Relaxed structures from a DFT study of F on O's site in amorphous In-Zn oxide (In:Zn = 1:5)

They can include metastable forms and reference structures, such as a clean host or a free molecule. Learned potentials proposed many of the starting structures, and made any amorphous part.

A periodic cell (FIn12O77Zn60, charge +1), relaxed in r2SCAN:
150
Lattice="12.3083 0 0 0 12.3083 0 0 0 12.3083" pbc="T T T"
O 5.563 7.045 0.018
Zn 9.82 8.308 0.016
O 2.851 4.97 0.087
O 0.401 0.305 0.242
Zn 7.475 6.231 0.208
Zn 8.577 10.948 0.233
Zn 6.22 0.011 0.256
O 9.569 5.57 0.369
Zn 6.319 2.913 0.57
Zn 9.401 1.894 0.829
Zn 3.303 10.176 0.94
O 3.085 1.424 1.105
O 0.451 6.917 1.06
O 3.143 8.068 1.137
Zn 11.225 11.636 1.058
O 4.973 10.955 1.292
Zn 3.101 3.347 1.438
O 4.938 3.985 1.365
O 7.93 2.848 1.65
In 2.349 6.136 1.745
In 0.799 8.876 1.692
Zn 1.447 0.538 1.845
Zn 4.995 7.638 1.78
Zn 8.662 4.549 1.927
In 11.101 6.006 1.905
O 9.892 7.837 1.917
O 10.405 0.811 2.12
O 6.054 0.963 2.055
O 8.4 10.688 2.173
O 7.324 5.89 2.335
O 11.822 10.293 2.409
Zn 6.508 10.476 2.417
O 1.81 4.275 2.52
O 2.531 11.23 2.547
In 4.246 0.222 2.601
O 10.373 4.164 2.763
Zn 5.576 4.973 2.899
Zn 8.058 7.603 2.909
O 6.305 8.558 2.85
Zn 9.966 9.548 2.956
Zn 11.254 2.293 3.106
O 4.141 6.33 3.065
Zn 6.971 2.186 3.235
Zn 9.094 12.196 3.202
O 0.507 1.023 3.496
O 1.623 8.325 3.557
O 11.994 5.91 3.908
Zn 12.075 11.475 3.996
Zn 2.373 10.078 4.141
O 5.823 3.472 4.186
O 8.158 1.11 4.345
Zn 1.248 4.642 4.267
O 5.866 11.109 4.314
O 10.24 11.083 4.364
Zn 3.229 7.253 4.503
O 8.928 8.502 4.455
Zn 10.537 4.788 4.641
Zn 5.747 9.103 4.627
O 3.654 0.842 4.672
Zn 0.436 7.415 4.821
O 10.944 2.837 5.005
O 3.81 9.057 5.055
In 1.638 1.048 5.292
O 1.262 11.217 5.312
Zn 4.666 2.347 5.423
Zn 7.217 12.123 5.407
O 2.013 6.107 5.488
Zn 9.291 2.065 5.567
O 1.572 3.208 5.569
Zn 4.641 11.758 5.704
Zn 6.304 4.158 5.94
Zn 8.274 7.431 5.916
O 11.807 8.676 5.905
O 9.776 5.94 5.998
In 9.899 9.807 5.963
O 8.021 3.41 6.328
O 6.486 8.379 6.254
O 5.858 1.045 6.434
Zn 12.181 2.828 6.503
Zn 2.677 4.682 6.649
F 7.039 5.853 6.649
O 8.137 10.931 6.614
O 4.472 3.882 6.682
Zn 0.542 10.105 6.859
Zn 10.965 7.252 6.991
Zn 3.754 9.159 6.986
O 11.163 11.055 7.249
O 0.865 1.241 7.352
O 9.242 1.315 7.373
O 4.806 10.837 7.418
In 9.042 4.717 7.522
Zn 5.748 7.173 7.536
O 9.309 8.206 7.479
Zn 6.69 9.946 7.459
Zn 7.321 1.891 7.613
O 10.967 3.771 7.716
O 3.798 7.258 7.689
O 2.067 9.462 7.918
Zn 9.416 11.794 7.867
O 0.068 6.784 8.146
Zn 1.86 7.493 8.228
Zn 5.057 0.371 8.295
O 1.805 4.186 8.375
Zn 12.293 4.892 8.482
Zn 12.209 12.215 8.515
Zn 1.946 2.207 8.675
Zn 10.294 2.247 8.697
Zn 4.651 3.559 8.668
O 6.59 3.384 8.8
O 3.849 1.733 8.975
O 6.823 0.496 9.087
O 7.156 9.385 9.236
O 6.342 6.814 9.333
O 8.981 5.579 9.399
In 8.651 7.772 9.454
Zn 2.931 10.237 9.49
Zn 4.249 6.831 9.618
O 0.35 10.771 9.716
O 9.456 11.347 9.727
O 11.463 1.201 9.817
Zn 6.978 5.024 9.806
Zn 7.504 11.21 9.923
O 4.122 4.928 10.001
O 9.006 2.694 10.138
O 1.808 6.959 10.237
Zn 12.101 7.024 10.227
Zn 7.096 2.093 10.302
O 4.079 8.744 10.32
Zn 10.939 10.15 10.302
O 10.609 8.169 10.445
In 1.985 4.734 10.542
O 12.035 5.023 10.459
Zn 9.737 0.756 10.696
O 1.807 2.52 10.718
O 3.075 11.678 10.72
In 6.117 8.702 11.045
In 10.076 4.33 11.076
In 3.548 1.335 11.174
Zn 1.189 11.381 11.304
Zn 0.064 1.958 11.466
O 8.07 7.865 11.522
Zn 2.613 8.133 11.545
O 5.606 1.62 11.551
O 6.814 4.549 11.66
O 6.83 10.636 11.679
Zn 4.848 5.152 11.968
O 8.392 0.572 12.064
O 10.365 10.288 12.238
O 10.889 2.823 12.293
O 1.632 9.745 12.286

A periodic cell (FIn12O77Zn60, charge +1), relaxed in HSE06:
150
Lattice="12.3083 0 0 0 12.3083 0 0 0 12.3083" pbc="T T T"
O 5.556 7.054 0.003
Zn 9.807 8.306 0.01
O 2.841 4.976 0.074
O 0.408 0.285 0.23
Zn 7.462 6.223 0.202
Zn 6.192 0.007 0.26
Zn 8.568 10.972 0.252
O 9.591 5.559 0.361
Zn 6.305 2.909 0.582
Zn 9.388 1.887 0.837
Zn 3.305 10.158 0.982
O 3.076 1.429 1.104
O 0.448 6.92 1.083
O 3.147 8.064 1.142
Zn 11.233 11.627 1.053
O 4.969 10.966 1.312
Zn 3.09 3.355 1.425
O 4.925 3.989 1.358
O 7.922 2.85 1.657
In 2.352 6.136 1.723
In 0.796 8.87 1.691
Zn 1.441 0.533 1.836
Zn 5.005 7.623 1.779
Zn 8.665 4.549 1.908
In 11.098 6.013 1.91
O 9.887 7.829 1.914
O 10.407 0.808 2.118
O 6.035 0.966 2.068
O 8.393 10.697 2.185
O 7.323 5.892 2.321
O 11.826 10.283 2.402
Zn 6.5 10.484 2.446
O 1.81 4.295 2.506
In 4.229 0.24 2.59
O 2.538 11.242 2.557
O 10.372 4.183 2.757
Zn 5.574 4.96 2.894
Zn 8.053 7.607 2.906
O 6.3 8.56 2.857
O 4.135 6.322 3.049
Zn 9.961 9.546 2.953
Zn 11.25 2.292 3.11
Zn 6.978 2.172 3.242
Zn 9.113 12.192 3.215
O 0.509 1.019 3.498
O 1.617 8.337 3.549
O 11.992 5.915 3.903
Zn 12.08 11.467 3.991
Zn 2.37 10.08 4.143
O 5.83 3.466 4.191
Zn 1.257 4.649 4.255
O 5.88 11.101 4.343
O 8.167 1.104 4.356
O 10.249 11.066 4.365
Zn 3.224 7.253 4.479
O 8.932 8.497 4.46
Zn 10.543 4.796 4.637
Zn 5.749 9.103 4.637
O 3.649 0.838 4.673
Zn 0.441 7.416 4.813
O 10.932 2.842 5
O 3.808 9.051 5.047
In 1.639 1.043 5.282
O 1.265 11.221 5.312
Zn 4.668 2.342 5.419
Zn 7.228 12.121 5.423
O 1.57 3.198 5.549
O 2.023 6.102 5.473
Zn 9.283 2.075 5.583
Zn 4.653 11.764 5.713
Zn 6.308 4.149 5.941
Zn 8.275 7.449 5.931
O 11.807 8.671 5.907
O 9.787 5.948 6.004
In 9.904 9.805 5.962
O 6.477 8.394 6.272
O 5.861 1.042 6.44
O 8.027 3.423 6.36
Zn 12.183 2.821 6.488
Zn 2.674 4.668 6.636
F 7.022 5.87 6.571
O 8.148 10.92 6.621
O 4.473 3.873 6.681
Zn 0.542 10.105 6.858
Zn 10.965 7.27 7.008
Zn 3.747 9.15 6.971
O 11.159 11.053 7.238
O 0.87 1.238 7.335
O 9.24 1.316 7.381
O 4.792 10.838 7.437
In 9.071 4.731 7.511
Zn 5.744 7.15 7.517
O 9.306 8.212 7.49
Zn 6.694 9.946 7.477
Zn 7.326 1.894 7.634
O 10.979 3.778 7.705
O 3.801 7.266 7.702
O 2.078 9.478 7.927
Zn 9.418 11.792 7.865
O 0.07 6.788 8.155
Zn 5.065 0.381 8.299
Zn 1.86 7.522 8.271
O 1.806 4.185 8.373
Zn 12.3 4.897 8.486
Zn 12.193 12.217 8.515
Zn 1.945 2.208 8.668
Zn 10.289 2.267 8.692
Zn 4.645 3.556 8.669
O 6.575 3.368 8.816
O 3.842 1.732 8.977
O 6.823 0.488 9.098
O 6.358 6.794 9.307
O 7.162 9.379 9.255
O 8.986 5.578 9.378
In 8.641 7.759 9.454
Zn 3.027 10.25 9.464
Zn 4.283 6.834 9.616
O 0.314 10.776 9.717
O 9.451 11.367 9.729
O 11.462 1.219 9.799
Zn 6.999 5.007 9.803
Zn 7.511 11.208 9.947
O 4.114 4.934 10
O 9.008 2.715 10.134
Zn 12.089 7.017 10.225
Zn 7.088 2.083 10.313
O 1.802 6.961 10.253
O 4.103 8.746 10.331
Zn 10.913 10.148 10.307
O 10.592 8.164 10.44
In 1.992 4.74 10.531
O 12.035 5.015 10.46
Zn 9.732 0.778 10.684
O 1.815 2.528 10.72
O 3.074 11.694 10.696
In 10.093 4.317 11.086
In 6.132 8.706 11.053
In 3.538 1.338 11.163
Zn 1.201 11.351 11.285
Zn 0.068 1.938 11.457
O 8.062 7.848 11.513
Zn 2.623 8.144 11.545
O 5.582 1.615 11.56
O 6.809 4.543 11.658
O 6.822 10.629 11.695
Zn 4.847 5.149 11.96
O 8.38 0.584 12.052
O 10.341 10.286 12.244
O 10.879 2.795 12.277
O 1.641 9.74 12.305

A periodic cell (FIn12O77Zn60, charge -1), relaxed in r2SCAN:
150
Lattice="12.3083 0 0 0 12.3083 0 0 0 12.3083" pbc="T T T"
O 10.926 2.784 0.011
O 5.628 7.071 0.034
O 2.87 5.025 0.1
Zn 9.778 8.362 0.057
O 0.445 0.257 0.157
Zn 7.515 6.228 0.246
Zn 8.546 11.046 0.341
Zn 6.076 12.265 0.342
O 9.562 5.525 0.413
Zn 6.36 2.959 0.508
Zn 9.403 1.914 0.852
O 0.341 6.935 0.882
O 3.227 8.095 1.039
Zn 11.231 11.69 1.017
O 3.09 1.44 1.144
Zn 3.244 10.106 1.091
O 4.956 3.945 1.338
Zn 3.089 3.406 1.419
O 4.923 10.915 1.381
In 0.604 8.898 1.537
O 7.901 2.819 1.677
In 2.26 6.244 1.707
Zn 1.434 0.515 1.798
Zn 5.014 7.66 1.79
In 11.088 5.994 1.895
Zn 8.653 4.516 2
O 9.853 7.848 1.951
O 10.366 0.789 2.134
O 6.08 0.8 2.195
O 8.344 10.699 2.251
O 7.323 5.872 2.354
O 11.738 10.333 2.376
O 1.767 4.326 2.457
Zn 6.448 10.523 2.582
O 2.49 11.243 2.592
In 4.193 0.226 2.695
O 10.388 4.11 2.761
Zn 5.544 4.944 2.899
O 4.093 6.27 2.873
Zn 7.996 7.578 2.993
O 6.269 8.567 2.96
Zn 9.908 9.542 2.992
Zn 11.265 2.25 3.124
Zn 6.914 2.168 3.263
O 1.53 8.284 3.3
Zn 9.084 12.202 3.277
O 0.488 0.975 3.457
O 12.067 5.915 3.798
Zn 12.05 11.43 4.006
Zn 2.296 9.944 4.092
O 5.815 3.47 4.211
Zn 1.394 4.578 4.271
O 8.123 1.109 4.402
O 10.206 11.017 4.396
Zn 3.506 7.007 4.538
O 5.803 11.064 4.494
Zn 10.742 4.72 4.607
O 8.866 8.438 4.552
Zn 0.55 7.404 4.742
O 3.68 0.859 4.76
Zn 5.695 9.044 4.754
O 10.929 2.772 5.028
O 3.696 8.915 4.954
In 1.627 1.019 5.273
F 5.334 6.231 5.312
O 1.257 11.189 5.277
O 2.04 6.08 5.393
Zn 4.697 2.419 5.529
O 1.533 3.12 5.511
Zn 7.183 12.131 5.497
Zn 9.193 2.202 5.57
Zn 6.265 4.515 5.852
Zn 8.516 7.087 5.86
O 11.901 8.678 5.852
Zn 4.59 11.769 5.882
O 10.124 5.886 5.99
In 9.87 9.764 6.027
O 7.929 3.586 6.334
O 5.872 1.087 6.499
Zn 12.211 2.855 6.521
O 5.811 8.6 6.639
O 8.086 10.899 6.691
O 4.51 3.95 6.759
Zn 2.905 5.148 6.915
Zn 3.808 8.701 6.9
Zn 0.61 10.099 6.864
Zn 11.129 7.305 7.002
Zn 6.519 6.885 7.155
O 11.166 11.065 7.205
O 0.904 1.238 7.372
O 9.189 1.389 7.359
In 9.087 4.844 7.489
O 9.39 8.164 7.463
Zn 7.298 2.006 7.622
Zn 6.581 10.042 7.644
O 10.984 3.793 7.73
O 3.473 6.911 7.731
O 4.701 11.024 7.688
O 2.219 9.466 7.846
Zn 9.415 11.854 7.83
O 0.041 6.834 8.319
Zn 5.106 0.522 8.405
O 1.819 4.255 8.396
Zn 12.291 4.931 8.532
Zn 1.785 7.645 8.479
Zn 12.22 12.225 8.488
Zn 1.976 2.284 8.649
Zn 10.277 2.283 8.688
Zn 4.705 3.627 8.711
O 6.61 3.311 8.934
O 3.864 1.841 9.038
O 6.892 0.482 9.129
O 6.495 6.703 9.1
Zn 3.409 10.387 9.19
O 7.247 9.388 9.333
Zn 4.524 6.83 9.354
O 9.085 5.566 9.455
In 8.7 7.751 9.454
O 0.29 10.752 9.658
O 9.501 11.402 9.696
O 11.503 1.25 9.779
Zn 7.097 4.971 9.816
O 4.192 4.999 10.033
Zn 7.583 11.227 10.004
O 9.051 2.702 10.176
O 4.228 8.733 10.176
Zn 10.914 10.16 10.31
Zn 7.178 1.992 10.385
O 1.761 7.022 10.387
Zn 12.092 7.011 10.441
In 2.051 4.813 10.536
O 12.068 5.003 10.522
O 10.603 8.189 10.518
O 3.141 11.706 10.598
Zn 9.831 0.776 10.707
O 1.835 2.57 10.739
In 10.124 4.314 11.109
In 6.164 8.743 11.108
In 3.542 1.355 11.191
Zn 1.29 11.327 11.157
Zn 0.111 1.965 11.449
Zn 2.768 8.253 11.449
O 8.084 7.842 11.528
O 5.612 1.57 11.616
O 6.843 4.579 11.675
O 6.825 10.674 11.743
O 8.436 0.615 12.027
Zn 4.856 5.212 11.981
O 10.306 10.332 12.247
O 1.639 9.767 12.264

A periodic cell (FIn12O77Zn60, charge -1), relaxed in HSE06:
150
Lattice="12.3083 0 0 0 12.3083 0 0 0 12.3083" pbc="T T T"
O 5.618 7.084 0.022
Zn 9.776 8.358 0.05
O 2.859 5.016 0.083
O 0.441 0.252 0.16
Zn 7.502 6.228 0.241
Zn 8.537 11.045 0.35
Zn 6.072 12.268 0.337
O 9.589 5.524 0.404
Zn 6.344 2.954 0.528
Zn 9.389 1.901 0.859
O 0.357 6.94 0.932
Zn 11.235 11.674 1.019
O 3.086 1.439 1.138
O 3.213 8.093 1.052
Zn 3.258 10.108 1.103
O 4.945 3.957 1.333
Zn 3.086 3.402 1.41
O 4.929 10.931 1.394
In 0.645 8.895 1.56
O 7.899 2.826 1.682
In 2.272 6.222 1.685
Zn 1.435 0.512 1.795
Zn 5.012 7.653 1.785
In 11.092 6.004 1.905
O 9.852 7.838 1.948
Zn 8.662 4.521 1.972
O 10.368 0.784 2.134
O 6.056 0.827 2.188
O 7.328 5.876 2.339
O 8.341 10.698 2.258
O 11.751 10.315 2.368
O 1.777 4.331 2.453
Zn 6.444 10.519 2.596
O 2.506 11.253 2.598
In 4.187 0.244 2.679
O 10.392 4.131 2.752
Zn 5.546 4.944 2.896
O 4.085 6.267 2.861
Zn 7.991 7.587 2.984
O 6.262 8.566 2.962
Zn 9.915 9.534 2.99
Zn 11.263 2.248 3.125
Zn 6.928 2.16 3.268
O 1.536 8.316 3.331
Zn 9.103 12.189 3.285
O 0.489 0.968 3.458
O 12.067 5.915 3.801
Zn 12.059 11.422 3.997
Zn 2.313 9.961 4.108
O 5.822 3.469 4.208
Zn 1.405 4.582 4.267
O 8.134 1.098 4.404
O 10.22 10.998 4.398
Zn 3.504 7.015 4.522
O 5.819 11.058 4.508
Zn 10.74 4.725 4.604
O 8.87 8.436 4.552
Zn 0.554 7.4 4.74
O 3.675 0.86 4.751
Zn 5.698 9.043 4.766
O 10.915 2.776 5.017
O 3.705 8.917 4.964
In 1.63 1.019 5.262
F 5.348 6.233 5.29
O 1.26 11.2 5.28
O 2.053 6.078 5.389
Zn 4.704 2.42 5.52
O 1.516 3.104 5.49
Zn 7.192 12.13 5.504
Zn 9.188 2.199 5.581
Zn 6.268 4.516 5.845
Zn 8.527 7.091 5.862
O 11.896 8.67 5.858
Zn 4.599 11.777 5.875
O 10.127 5.888 5.997
In 9.873 9.761 6.027
O 7.937 3.59 6.344
O 5.874 1.087 6.497
Zn 12.199 2.835 6.508
O 5.816 8.598 6.652
O 8.097 10.892 6.69
O 4.513 3.949 6.756
Zn 2.914 5.155 6.917
Zn 3.81 8.695 6.905
Zn 0.607 10.095 6.854
Zn 11.121 7.313 7.016
Zn 6.524 6.897 7.197
O 11.159 11.056 7.208
O 0.905 1.235 7.359
O 9.186 1.385 7.366
In 9.084 4.857 7.48
O 9.387 8.173 7.472
Zn 7.299 2.013 7.626
Zn 6.588 10.038 7.647
O 10.978 3.798 7.715
O 3.475 6.912 7.741
O 4.702 11.029 7.687
Zn 9.411 11.848 7.832
O 2.216 9.465 7.85
O 0.046 6.824 8.313
Zn 5.111 0.522 8.401
O 1.818 4.254 8.399
Zn 12.288 4.919 8.53
Zn 1.788 7.644 8.486
Zn 12.203 12.229 8.491
Zn 1.977 2.283 8.64
Zn 10.263 2.302 8.685
Zn 4.703 3.622 8.708
O 6.605 3.316 8.933
O 3.862 1.837 9.034
O 6.889 0.481 9.134
O 6.489 6.713 9.138
Zn 3.415 10.39 9.189
O 7.259 9.388 9.338
O 9.085 5.568 9.44
Zn 4.516 6.827 9.369
In 8.703 7.746 9.457
O 0.28 10.765 9.669
O 9.497 11.418 9.703
O 11.491 1.263 9.764
Zn 7.107 4.97 9.822
O 4.181 4.994 10.032
Zn 7.585 11.231 10.022
O 9.043 2.719 10.177
O 4.23 8.737 10.191
Zn 10.903 10.166 10.314
Zn 7.16 1.998 10.378
O 1.756 7.016 10.391
Zn 12.081 7.001 10.405
In 2.05 4.81 10.525
O 12.061 4.994 10.517
O 10.597 8.188 10.506
O 3.136 11.718 10.594
Zn 9.813 0.798 10.7
O 1.841 2.568 10.739
In 10.13 4.307 11.115
In 6.174 8.734 11.092
In 3.537 1.356 11.177
Zn 1.293 11.319 11.164
Zn 0.108 1.95 11.437
O 8.082 7.832 11.521
Zn 2.763 8.251 11.456
O 5.593 1.574 11.617
O 6.841 4.573 11.679
O 6.817 10.658 11.748
O 8.421 0.612 12.028
Zn 4.856 5.209 11.974
O 10.907 2.76 12.297
O 1.65 9.769 12.282
O 10.291 10.328 12.25
